Relaxed structures from a DFT study of C on As's site at the As core of the Lomer edge dislocation in GaAs (F-43m)

They can include metastable forms and reference structures, such as a clean host or a free molecule. Learned potentials proposed many of the starting structures, and made any amorphous part.

The defect in the dipole's cell (As279CGa280, net moment 0.6 μB), relaxed in r2SCAN:
560
Lattice="19.9079 -20.1493 -2.0116 19.9108 20.1493 1.9971 0 0 16.0337" pbc="T T T"
Ga 19.914 -17.998 -0.008
As 22.024 -16.566 -0.01
As 18.027 -16.513 -0.009
Ga 24.436 -12.284 -0.011
Ga 20.444 -12.249 -0.01
Ga 16.551 -12.136 -0.009
Ga 12.642 -12.003 -0.006
As 26.515 -10.883 -0.01
As 22.459 -10.811 -0.011
As 10.617 -10.69 -0.006
As 14.636 -10.682 -0.01
As 18.538 -10.75 -0.009
Ga 8.625 -6.678 -0.002
Ga 12.601 -6.678 -0.007
Ga 16.503 -6.571 -0.007
Ga 20.38 -6.475 -0.009
Ga 24.392 -6.461 -0.01
Ga 28.477 -6.369 -0.01
Ga 32.577 -6.37 -0.011
As 10.615 -5.367 -0.004
As 6.72 -5.227 -0.001
As 14.509 -5.227 -0.006
As 18.361 -5.042 -0.008
As 22.328 -5.023 -0.008
As 26.368 -4.964 -0.008
As 34.685 -4.965 -0.01
As 30.527 -4.843 -0.01
Ga 9.392 -1.242 -0.004
Ga 11.828 -1.244 -0.002
Ga 5.542 -0.825 -0.001
Ga 15.682 -0.825 -0.005
Ga 1.527 -0.742 0
Ga 19.703 -0.742 -0.006
Ga 23.748 -0.689 -0.006
Ga 37.306 -0.689 -0.011
Ga 27.86 -0.563 0.009
Ga 33.197 -0.563 0.008
As 19.543 -19.403 1.997
Ga 18.282 -15.097 1.991
Ga 22.254 -15.142 1.993
As 20.324 -13.674 1.993
As 24.346 -13.739 1.993
As 16.478 -13.511 1.996
Ga 18.539 -9.359 1.996
Ga 22.464 -9.365 1.994
Ga 26.507 -9.39 1.994
Ga 30.526 -9.399 1.994
Ga 10.616 -9.342 1.988
Ga 14.628 -9.344 1.995
As 8.608 -8.02 2.001
As 12.625 -8.021 1.996
As 16.579 -7.939 1.998
As 20.479 -7.898 1.996
As 24.472 -7.923 1.994
As 28.516 -7.87 1.994
Ga 10.608 -4.035 2
Ga 6.834 -3.866 2.005
Ga 14.388 -3.867 1.998
Ga 18.168 -3.629 1.997
Ga 22.145 -3.591 1.996
Ga 26.242 -3.502 1.995
Ga 34.812 -3.503 1.993
Ga 30.528 -3.343 1.994
As 8.785 -2.518 1.999
As 12.438 -2.519 2.004
As 5.11 -2.218 2.003
As 16.116 -2.217 1.999
As 20.056 -2.149 1.997
As 24.071 -2.111 1.996
As 36.981 -2.112 1.991
As 28.238 -2.001 1.995
As 32.816 -2.001 1.994
Ga 8.175 1.906 2.001
Ga 13.049 1.904 2.002
Ga 4.037 2.098 2.003
Ga 17.192 2.096 1.999
Ga 21.228 2.151 1.998
Ga 25.208 2.218 1.998
Ga 35.848 2.218 1.991
Ga 29.011 2.959 1.991
Ga 32.042 2.959 1.989
As 10.616 3.103 2.001
As 6.232 3.463 2.001
As 14.998 3.459 2.002
As 19.117 3.58 2.001
As 23.117 3.635 1.998
As 26.837 3.956 1.995
As 34.218 3.954 1.991
C 30.526 4.204 1.991
Ga 8.602 7.719 2.001
Ga 12.633 7.719 2.001
Ga 16.705 7.863 2.001
Ga 20.698 7.897 2
Ga 24.593 8.013 1.996
Ga 28.501 8.146 1.995
As 10.617 9.243 2.001
As 14.628 9.265 2.001
As 18.683 9.334 2.001
As 22.604 9.398 1.998
As 26.508 9.468 1.995
Ga 24.637 13.577 1.998
Ga 16.753 13.687 2
Ga 20.762 13.673 1.999
As 18.815 15.125 1.999
As 22.78 15.106 1.998
Ga 30.528 5.331 3.625
As 29.292 1.421 3.948
As 31.763 1.422 3.947
As 32.457 6.761 3.95
Ga 19.941 -18.001 4
As 22.039 -16.565 3.998
As 18.066 -16.508 3.999
Ga 24.434 -12.284 3.997
Ga 20.44 -12.25 3.997
Ga 16.545 -12.141 3.998
Ga 12.592 -12.041 3.957
As 26.514 -10.883 3.998
As 18.532 -10.752 4
As 22.456 -10.812 3.997
As 10.616 -10.681 3.995
As 14.605 -10.718 3.98
Ga 8.626 -6.68 4.005
Ga 12.599 -6.681 4
Ga 16.504 -6.571 4.002
Ga 20.38 -6.475 4
Ga 24.392 -6.461 3.998
Ga 28.477 -6.369 3.998
Ga 32.577 -6.37 3.997
As 10.615 -5.367 4.005
As 6.721 -5.229 4.008
As 14.508 -5.229 4.003
As 18.361 -5.042 4.002
As 22.328 -5.023 4
As 26.368 -4.964 3.997
As 34.685 -4.965 3.996
As 30.527 -4.843 3.998
Ga 9.392 -1.244 4.005
Ga 11.828 -1.246 4.007
Ga 5.542 -0.826 4.007
Ga 15.682 -0.826 4.003
Ga 1.528 -0.743 4.008
Ga 19.703 -0.743 4.001
Ga 23.748 -0.689 3.998
Ga 37.306 -0.689 3.993
Ga 27.861 -0.563 3.983
Ga 33.194 -0.562 3.982
As 7.742 0.522 4.005
As 13.484 0.519 4.007
As 3.668 0.693 4.008
As 17.561 0.691 4.004
As 21.598 0.745 4.003
As 25.639 0.824 4.003
As 35.415 0.824 3.996
Ga 10.616 4.632 4.005
Ga 6.402 4.908 4.004
Ga 14.829 4.905 4.005
Ga 18.887 5.005 4.003
Ga 22.862 5.051 3.999
Ga 26.689 5.33 3.986
Ga 34.366 5.329 3.982
As 8.582 6.211 4.005
As 12.651 6.211 4.005
As 16.795 6.406 4.005
As 20.819 6.472 4.003
As 24.667 6.639 4.001
As 28.599 6.761 3.953
Ga 14.637 10.758 4.005
Ga 18.679 10.782 4.005
Ga 22.603 10.789 4.003
Ga 26.514 10.806 4
As 16.672 12.224 4.005
As 20.663 12.249 4.004
As 24.563 12.209 4.004
As 12.628 12.278 4.005
Ga 22.97 16.519 4.002
Ga 18.998 16.557 4.003
As 21.084 18 4.001
As 30.526 4.323 5.882
As 19.548 -19.403 6.005
Ga 18.29 -15.094 6.003
Ga 22.257 -15.141 6.002
As 20.329 -13.671 6.003
As 24.348 -13.738 6.002
As 16.475 -13.516 6.003
Ga 14.615 -9.365 5.987
Ga 18.536 -9.361 6.004
Ga 22.462 -9.365 6.002
Ga 26.506 -9.39 6.002
Ga 30.526 -9.399 6.002
Ga 10.615 -9.345 6.002
As 8.609 -8.024 6.008
As 12.624 -8.026 6.003
As 16.567 -7.953 5.999
As 20.476 -7.899 6.004
As 24.471 -7.924 6.002
As 28.515 -7.87 6.002
Ga 10.608 -4.038 6.01
Ga 6.834 -3.869 6.013
Ga 14.388 -3.869 6.006
Ga 18.167 -3.632 6.007
Ga 22.145 -3.591 6.004
Ga 26.244 -3.498 5.996
Ga 34.81 -3.499 5.995
Ga 30.528 -3.339 6
As 8.785 -2.52 6.008
As 12.438 -2.521 6.013
As 5.11 -2.219 6.012
As 16.116 -2.219 6.008
As 20.055 -2.15 6.006
As 24.07 -2.11 6.002
As 36.981 -2.11 5.997
As 28.241 -1.99 5.989
As 32.813 -1.991 5.987
Ga 8.179 1.906 6.009
Ga 13.045 1.904 6.01
Ga 4.048 2.097 6.011
Ga 17.181 2.095 6.008
Ga 21.201 2.147 6.006
Ga 25.149 2.217 6.003
Ga 35.906 2.217 5.996
Ga 28.821 2.701 5.986
Ga 32.232 2.702 5.986
As 10.616 3.103 6.009
As 6.238 3.464 6.009
As 14.991 3.459 6.011
As 19.101 3.581 6.009
As 23.077 3.64 6.007
As 26.784 3.943 5.991
As 34.27 3.943 5.987
Ga 8.602 7.719 6.009
Ga 12.633 7.719 6.009
Ga 16.707 7.863 6.009
Ga 20.702 7.897 6.007
Ga 24.598 8.009 6.004
Ga 28.549 8.108 5.956
As 10.617 9.243 6.009
As 14.629 9.265 6.009
As 18.686 9.334 6.009
As 22.61 9.396 6.007
As 26.539 9.432 5.985
Ga 24.636 13.577 6.008
Ga 16.753 13.687 6.009
Ga 20.762 13.673 6.008
As 18.815 15.125 6.007
As 22.78 15.106 6.007
Ga 19.944 -18.002 8.009
As 22.041 -16.565 8.007
As 18.069 -16.508 8.008
Ga 24.436 -12.283 8.006
Ga 20.444 -12.248 8.008
Ga 16.546 -12.144 8.009
Ga 12.625 -11.998 8.011
As 26.515 -10.882 8.007
As 18.533 -10.753 8.008
As 22.458 -10.81 8.007
As 10.617 -10.679 8.012
As 14.63 -10.689 8.009
Ga 8.626 -6.686 8.015
Ga 12.6 -6.687 8.009
Ga 16.494 -6.586 8.009
Ga 20.378 -6.475 8.008
Ga 24.391 -6.46 8.005
Ga 28.476 -6.369 8.005
Ga 32.578 -6.37 8.005
As 10.615 -5.374 8.013
As 6.722 -5.232 8.016
As 14.506 -5.232 8.011
As 18.353 -5.052 8.009
As 22.326 -5.023 8.008
As 26.368 -4.961 8.002
As 34.685 -4.962 8.001
As 30.527 -4.843 8.002
Ga 9.392 -1.244 8.013
Ga 11.828 -1.246 8.015
Ga 5.543 -0.826 8.015
Ga 15.681 -0.826 8.011
Ga 1.531 -0.743 8.016
Ga 19.7 -0.743 8.009
Ga 23.742 -0.692 8.007
Ga 37.311 -0.692 8.002
Ga 27.839 -0.604 8.004
Ga 33.217 -0.604 8.002
As 7.743 0.523 8.013
As 13.483 0.52 8.015
As 3.67 0.693 8.015
As 17.559 0.691 8.012
As 21.593 0.746 8.01
As 25.632 0.825 8.008
As 35.422 0.826 8.001
As 29.287 1.367 8.001
As 31.767 1.366 7.999
Ga 10.616 4.633 8.013
Ga 6.404 4.909 8.013
Ga 14.827 4.906 8.014
Ga 18.883 5.006 8.012
Ga 22.854 5.055 8.01
Ga 26.684 5.302 7.998
Ga 34.372 5.302 7.993
Ga 30.528 5.552 7.95
As 8.582 6.212 8.014
As 12.651 6.212 8.014
As 16.792 6.407 8.014
As 20.813 6.475 8.013
As 24.67 6.633 8.008
As 28.526 6.829 7.998
As 32.529 6.828 7.995
Ga 14.638 10.758 8.013
Ga 18.681 10.782 8.013
Ga 22.606 10.787 8.011
Ga 26.527 10.785 7.993
As 16.673 12.223 8.012
As 20.666 12.248 8.012
As 24.575 12.195 8.004
As 12.629 12.278 8.013
Ga 22.972 16.517 8.013
Ga 18.999 16.558 8.011
As 21.086 17.999 8.01
As 19.548 -19.403 10.013
Ga 18.289 -15.094 10.013
Ga 22.257 -15.141 10.012
As 20.329 -13.671 10.011
As 24.348 -13.738 10.01
As 16.475 -13.516 10.014
Ga 14.616 -9.364 10.029
Ga 18.537 -9.361 10.013
Ga 22.464 -9.363 10.012
Ga 26.506 -9.389 10.011
Ga 30.526 -9.397 10.011
Ga 10.616 -9.346 10.022
As 8.609 -8.025 10.022
As 12.624 -8.025 10.017
As 16.568 -7.952 10.02
As 20.477 -7.898 10.012
As 24.473 -7.92 10.012
As 28.515 -7.868 10.011
Ga 10.608 -4.038 10.015
Ga 6.834 -3.869 10.02
Ga 14.388 -3.869 10.014
Ga 18.166 -3.632 10.01
Ga 22.143 -3.592 10.012
Ga 26.237 -3.509 10.011
Ga 34.817 -3.509 10.009
Ga 30.528 -3.352 10.01
As 8.785 -2.52 10.015
As 12.438 -2.521 10.02
As 5.111 -2.219 10.019
As 16.115 -2.219 10.015
As 20.053 -2.151 10.012
As 24.069 -2.111 10.012
As 36.983 -2.112 10.007
As 28.234 -2.009 10.011
As 32.819 -2.009 10.009
Ga 8.18 1.906 10.018
Ga 13.044 1.904 10.018
Ga 4.049 2.097 10.019
Ga 17.18 2.095 10.016
Ga 21.198 2.147 10.014
Ga 25.141 2.211 10.014
Ga 35.914 2.211 10.006
Ga 28.802 2.694 10.01
Ga 32.252 2.693 10.008
As 10.616 3.104 10.018
As 6.239 3.464 10.017
As 14.991 3.46 10.019
As 19.099 3.581 10.017
As 23.074 3.64 10.015
As 26.775 3.942 10.011
As 34.279 3.941 10.007
As 30.527 4.298 10.01
Ga 8.602 7.72 10.018
Ga 12.633 7.719 10.018
Ga 16.706 7.864 10.018
Ga 20.699 7.899 10.017
Ga 24.597 8.005 10.013
Ga 28.52 8.152 10.011
As 10.617 9.244 10.018
As 14.628 9.266 10.018
As 18.684 9.336 10.018
As 22.609 9.394 10.016
As 26.514 9.46 10.014
Ga 24.646 13.562 10.014
Ga 16.754 13.688 10.015
Ga 20.764 13.673 10.016
As 18.816 15.125 10.015
As 22.788 15.096 10.014
Ga 19.941 -18.002 12.017
As 22.04 -16.565 12.015
As 18.066 -16.509 12.017
Ga 24.435 -12.283 12.015
Ga 20.441 -12.25 12.017
Ga 16.545 -12.14 12.018
As 26.514 -10.882 12.015
As 18.532 -10.752 12.016
As 22.456 -10.811 12.015
As 10.617 -10.682 12.029
As 14.606 -10.717 12.036
Ga 8.626 -6.679 12.024
Ga 12.599 -6.68 12.019
Ga 16.504 -6.57 12.016
Ga 20.381 -6.475 12.016
Ga 24.393 -6.458 12.018
Ga 28.476 -6.368 12.016
Ga 32.578 -6.369 12.016
As 10.615 -5.366 12.021
As 6.72 -5.229 12.024
As 14.508 -5.228 12.019
As 18.362 -5.041 12.016
As 22.328 -5.022 12.017
As 26.369 -4.96 12.02
As 34.684 -4.961 12.019
As 30.527 -4.842 12.019
Ga 9.392 -1.245 12.02
Ga 11.828 -1.247 12.023
Ga 5.543 -0.826 12.023
Ga 15.681 -0.826 12.019
Ga 1.531 -0.745 12.024
Ga 19.7 -0.745 12.017
Ga 23.743 -0.692 12.018
Ga 37.311 -0.692 12.012
Ga 27.84 -0.605 12.019
Ga 33.216 -0.604 12.016
As 7.743 0.521 12.021
As 13.483 0.519 12.023
As 3.67 0.693 12.023
As 17.559 0.691 12.02
As 21.593 0.745 12.018
As 25.633 0.825 12.019
As 35.421 0.826 12.012
As 29.286 1.367 12.019
As 31.768 1.367 12.018
Ga 10.616 4.632 12.022
Ga 6.404 4.909 12.022
Ga 14.827 4.906 12.023
Ga 18.883 5.005 12.022
Ga 22.854 5.054 12.02
Ga 26.685 5.304 12.023
Ga 34.371 5.303 12.019
As 8.582 6.212 12.022
As 12.651 6.211 12.022
As 16.792 6.407 12.023
As 20.813 6.475 12.022
As 24.669 6.633 12.019
As 28.526 6.83 12.025
As 32.53 6.83 12.022
Ga 14.638 10.76 12.022
Ga 18.679 10.784 12.023
Ga 22.605 10.787 12.02
Ga 26.526 10.786 12.034
As 16.671 12.227 12.022
As 20.665 12.249 12.02
As 24.574 12.196 12.025
As 12.629 12.28 12.022
Ga 22.972 16.516 12.016
Ga 19 16.557 12.019
As 21.087 17.998 12.016
Ga 12.595 -12.041 12.069
Ga 30.528 5.555 12.07
As 19.542 -19.403 14.021
Ga 18.281 -15.097 14.024
Ga 22.254 -15.142 14.021
As 20.325 -13.674 14.021
As 24.346 -13.739 14.019
As 16.477 -13.51 14.021
Ga 18.539 -9.359 14.02
Ga 22.464 -9.364 14.019
Ga 26.507 -9.39 14.019
Ga 30.526 -9.398 14.019
Ga 10.616 -9.342 14.034
Ga 14.628 -9.342 14.019
As 8.608 -8.019 14.029
As 12.625 -8.02 14.024
As 16.579 -7.939 14.02
As 20.479 -7.897 14.02
As 24.472 -7.923 14.02
As 28.516 -7.87 14.02
Ga 10.608 -4.035 14.026
Ga 6.833 -3.866 14.028
Ga 14.388 -3.866 14.022
Ga 18.168 -3.629 14.022
Ga 22.145 -3.591 14.021
Ga 26.245 -3.497 14.027
Ga 34.809 -3.498 14.025
Ga 30.528 -3.339 14.022
As 8.785 -2.518 14.024
As 12.438 -2.519 14.029
As 5.109 -2.217 14.028
As 16.116 -2.217 14.024
As 20.056 -2.148 14.023
As 24.071 -2.109 14.023
As 36.98 -2.11 14.018
As 28.241 -1.989 14.036
As 32.813 -1.989 14.034
Ga 8.179 1.905 14.025
Ga 13.045 1.904 14.026
Ga 4.048 2.097 14.028
Ga 17.181 2.095 14.024
Ga 21.201 2.146 14.023
Ga 25.148 2.217 14.023
Ga 35.907 2.216 14.017
Ga 28.818 2.7 14.033
Ga 32.236 2.701 14.031
As 10.616 3.103 14.026
As 6.238 3.464 14.025
As 14.992 3.459 14.027
As 19.101 3.58 14.026
As 23.077 3.639 14.024
As 26.783 3.944 14.03
As 34.272 3.944 14.027
Ga 8.602 7.719 14.027
Ga 12.633 7.719 14.027
Ga 16.707 7.863 14.027
Ga 20.702 7.897 14.027
Ga 24.598 8.009 14.024
As 10.617 9.244 14.026
As 14.629 9.266 14.026
As 18.686 9.335 14.027
As 22.61 9.396 14.023
As 26.538 9.433 14.041
Ga 24.636 13.578 14.022
Ga 16.752 13.69 14.028
Ga 20.762 13.674 14.024
As 18.815 15.126 14.024
As 22.779 15.106 14.022
As 30.527 4.32 14.134
Ga 28.549 8.108 14.069
As 7.742 0.523 16.03
As 13.484 0.52 16.032
As 3.667 0.693 16.032
As 17.562 0.691 16.029
As 21.599 0.746 16.027
As 25.64 0.825 16.025
As 35.415 0.825 16.019
Ga 10.616 4.632 16.031
Ga 6.402 4.908 16.031
Ga 14.829 4.905 16.031
Ga 18.887 5.005 16.031
Ga 22.863 5.052 16.031
Ga 26.69 5.327 16.037
Ga 34.367 5.327 16.034
As 8.582 6.212 16.031
As 12.651 6.211 16.031
As 16.794 6.406 16.031
As 20.818 6.472 16.031
As 24.668 6.639 16.026
Ga 14.637 10.758 16.03
Ga 18.679 10.782 16.03
Ga 22.603 10.789 16.028
Ga 26.514 10.808 16.023
As 16.671 12.224 16.03
As 20.663 12.25 16.028
As 24.562 12.21 16.026
As 12.629 12.278 16.031
Ga 22.97 16.52 16.027
Ga 18.998 16.558 16.029
As 21.084 18 16.027
As 29.292 1.421 16.071
As 31.762 1.42 16.069
As 28.599 6.76 16.071
As 32.458 6.758 16.067
Ga 30.528 5.328 16.388
